Relaxed point defects in Ba3Zr2O7 (I4/mmm)

Each is one defect in a periodic cell, named by the atoms that it adds and removes. Nearby atoms may have rearranged, and its site needn't be the most stable one. Unless it was free, the lattice is the bulk crystal's, which may come from another functional.

One interstitial Cu atom (Ba27CuO63Zr18, net moment 1 μB), relaxed in r2SCAN with the lattice free:
109
Lattice="-12.6295 0 -0.0193 0 -12.6587 0 -18.9275 18.988 10.9255" pbc="T T T"
O -10.536 -10.597 0.01
O -6.344 -10.554 0.014
O -2.106 -10.53 0.022
Ba -8.463 -8.455 0.012
Ba -4.229 -8.462 -0.003
Ba -0.017 -8.427 0.009
O -10.551 -6.338 0.004
Ba -8.463 -4.22 0.012
Ba -4.229 -4.214 -0.002
Ba -0.017 -4.248 0.009
O -10.536 -2.078 0.01
O -6.344 -2.121 0.014
O -2.106 -2.145 0.022
Ba -12.616 -0.008 0.023
Ba -8.45 -0.008 0.036
Ba -4.244 -0.008 0.027
O -10.554 -8.433 2.013
O -10.554 -4.242 2.013
O -14.76 -8.443 2.087
O -6.347 -8.442 2.095
Zr -14.77 -6.338 2.096
O -12.666 -6.338 2.068
Zr -10.55 -6.338 2.104
O -8.433 -6.338 2.083
Zr -6.323 -6.338 2.133
O -4.236 -6.338 2.134
O -14.76 -4.232 2.087
O -6.347 -4.233 2.095
Zr -14.773 -2.131 2.123
O -12.659 -2.106 2.126
O -8.442 -2.104 2.114
O -4.237 -2.137 2.099
O -14.796 -0.008 2.075
O -6.314 -0.008 2.128
Zr -14.773 2.115 2.123
O -12.659 2.09 2.126
O -8.442 2.087 2.114
O -4.237 2.121 2.099
Zr -10.548 -2.136 2.151
Zr -6.346 -2.115 2.153
O -10.569 -0.008 2.234
Zr -10.548 2.119 2.151
Zr -6.346 2.099 2.153
Ba -8.424 -4.261 4.045
Ba -12.768 -0.008 3.994
Ba -8.424 4.244 4.045
Ba -12.651 -4.255 4.051
Ba -16.859 -4.234 4.066
Ba -16.874 -0.008 4.072
Ba -16.859 4.218 4.066
Ba -12.651 4.238 4.051
O -10.499 -2.396 4.195
O -18.946 -2.156 4.213
O -14.787 -2.123 4.208
Ba -8.504 -0.008 4.172
O -18.946 2.139 4.213
O -14.787 2.106 4.208
O -10.499 2.379 4.195
O -18.96 6.321 4.196
O -14.756 6.321 4.196
O -10.556 6.321 4.204
Cu -23.846 -0.008 6.462
O -20.651 -0.008 6.721
O -16.841 -0.008 6.747
O -13.091 -0.008 6.724
O -16.832 4.24 6.729
O -21.044 4.29 6.733
O -12.587 4.264 6.742
O -21.044 8.352 6.733
O -16.832 8.402 6.729
O -12.587 8.378 6.742
Ba -23.055 2.522 6.808
Ba -23.055 10.12 6.808
Ba -18.919 2.093 6.872
Ba -14.758 2.105 6.879
Ba -23.16 6.321 6.886
Ba -18.943 6.321 6.867
Ba -14.736 6.321 6.873
Ba -18.919 10.549 6.872
Ba -14.758 10.537 6.879
O -23.179 12.65 8.546
Zr -21.056 12.65 8.733
O -27.363 4.205 8.825
Zr -25.276 4.222 8.835
Zr -16.834 4.219 8.822
O -16.835 6.321 8.846
O -27.363 8.437 8.825
Zr -25.276 8.42 8.835
Zr -16.834 8.423 8.822
O -25.239 10.537 8.808
O -21.071 10.526 8.795
O -16.839 10.534 8.849
Zr -25.298 12.65 8.837
Zr -16.852 12.65 8.843
O -25.239 14.764 8.808
O -21.071 14.775 8.795
O -16.839 14.767 8.849
Zr -21.012 4.235 8.859
O -18.934 4.209 8.852
O -23.145 4.283 8.872
O -25.299 6.321 8.861
O -20.994 6.321 8.899
O -23.145 8.359 8.872
Zr -21.012 8.407 8.859
O -18.934 8.433 8.852
O -27.381 12.65 8.96
O -18.944 12.65 8.958
O -25.172 12.65 10.905
O -21.158 12.65 10.896
